Relaxed structures from a DFT study of these cases:
- bulk wurtzite GaN; stress-free
- bulk bcc Mo; stress-free
- a shorted capacitor of wurtzite GaN (0001) between Mo(110) electrodes; 8 cation planes thick, bcc Mo strained to fit the film, abrupt single-domain model

They can include metastable forms, forms that only their symmetry keeps from distorting, and reference structures, such as a clean host or a free molecule. Many lattices were held, and may come from another functional. Learned potentials proposed many of the starting structures, and made any amorphous part.

A periodic stack of film and electrode (40 Ga, 30 Mo and 40 N atoms), relaxed in r2SCAN+rVV10 with its third lattice vector free:
110
Lattice="0 5.5101 0 -7.9532 2.7551 0 -2.7579 -3.4058 31.9113" pbc="T T T"
Ga -1.585 2.583 0.011
Ga -0.007 5.371 0.019
N -4.752 2.615 1.924
N -1.581 2.626 1.938
N -6.349 5.389 1.918
N -3.18 5.354 1.921
N -7.939 2.611 1.967
Ga -1.584 0.774 2.576
Ga -6.349 3.544 2.57
Ga -3.171 3.533 2.593
Ga -7.935 6.291 2.595
Ga -4.761 6.288 2.58
N -1.583 0.779 4.517
N -6.346 3.539 4.514
N -3.169 3.534 4.526
N -7.94 6.285 4.53
N -4.757 6.292 4.518
Ga -7.939 2.618 5.164
Ga -4.762 2.618 5.173
Ga -1.578 2.613 5.176
Ga -6.345 5.372 5.176
Ga -3.169 5.371 5.174
N -7.939 2.619 7.104
N -4.76 2.618 7.11
N -1.579 2.617 7.112
N -6.348 5.372 7.112
N -3.17 5.374 7.11
Ga -4.761 0.782 7.763
Ga -1.577 0.779 7.759
Ga -6.35 3.536 7.763
Ga -3.17 3.537 7.761
Ga -7.939 6.292 7.758
N -4.759 0.779 9.699
N -1.578 0.779 9.697
N -6.35 3.534 9.7
N -3.169 3.536 9.697
N -7.94 6.29 9.697
Ga -3.169 -0.138 10.349
Ga -4.757 2.615 10.348
Ga -1.579 2.617 10.345
Ga -7.942 2.616 10.351
Ga -6.35 5.371 10.351
N -3.169 -0.137 12.289
N -7.941 2.618 12.291
N -4.756 2.615 12.287
N -1.579 2.618 12.284
N -6.349 5.371 12.288
Ga -4.76 0.78 12.942
Ga -1.58 0.784 12.943
Ga -6.345 3.533 12.938
Ga -3.167 3.537 12.94
Ga -7.942 6.288 12.939
N -7.944 0.777 14.877
N -4.767 0.781 14.883
N -1.582 0.792 14.885
N -6.338 3.533 14.876
N -3.168 3.546 14.881
Ga -3.174 -0.126 15.539
Ga -7.936 2.62 15.514
Ga -4.748 2.615 15.528
Ga -1.585 2.631 15.542
Ga -6.359 5.365 15.535
N -7.918 2.623 17.436
N -6.36 -0.152 17.481
N -3.175 -0.133 17.479
N -4.724 2.6 17.479
N -1.589 2.641 17.496
Ga -6.31 1.701 18.157
Ga -3.141 1.679 18.234
Ga -9.504 1.753 18.179
Ga -7.977 4.448 18.182
Ga -4.774 4.418 18.184
Mo -4.407 2.56 20.575
Mo -9.536 3.409 20.629
Mo -4.307 -0.196 20.677
Mo -9.61 0.661 20.651
Mo -6.989 1.615 20.736
Mo -6.941 4.383 20.678
Mo -2.986 -1.149 22.731
Mo -8.297 -0.238 22.78
Mo -5.634 0.702 22.766
Mo -2.996 1.623 22.76
Mo -8.317 2.544 22.777
Mo -5.62 3.451 22.797
Mo -9.633 0.697 24.945
Mo -4.313 2.537 24.919
Mo -9.629 3.459 24.941
Mo -4.311 -0.217 24.956
Mo -6.969 1.611 24.962
Mo -6.968 4.379 24.952
Mo -3.003 -1.138 27.097
Mo -5.636 0.728 27.121
Mo -2.968 1.602 27.111
Mo -8.296 2.516 27.146
Mo -8.277 -0.249 27.151
Mo -5.645 3.488 27.156
Mo -6.913 -1.181 29.242
Mo -9.551 0.534 29.238
Mo -7.012 1.708 29.237
Mo -4.3 2.609 29.224
Mo -9.738 3.409 29.217
Mo -4.376 -0.072 29.267
N -5.946 0.086 31.07
N -2.779 0.156 31.19
N -7.498 2.898 31.155
N -4.34 -2.647 31.34
N -9.145 0.154 31.321
Ga -7.543 -0.776 31.904
Ga -5.928 1.949 31.883
Ga -9.126 2 31.872
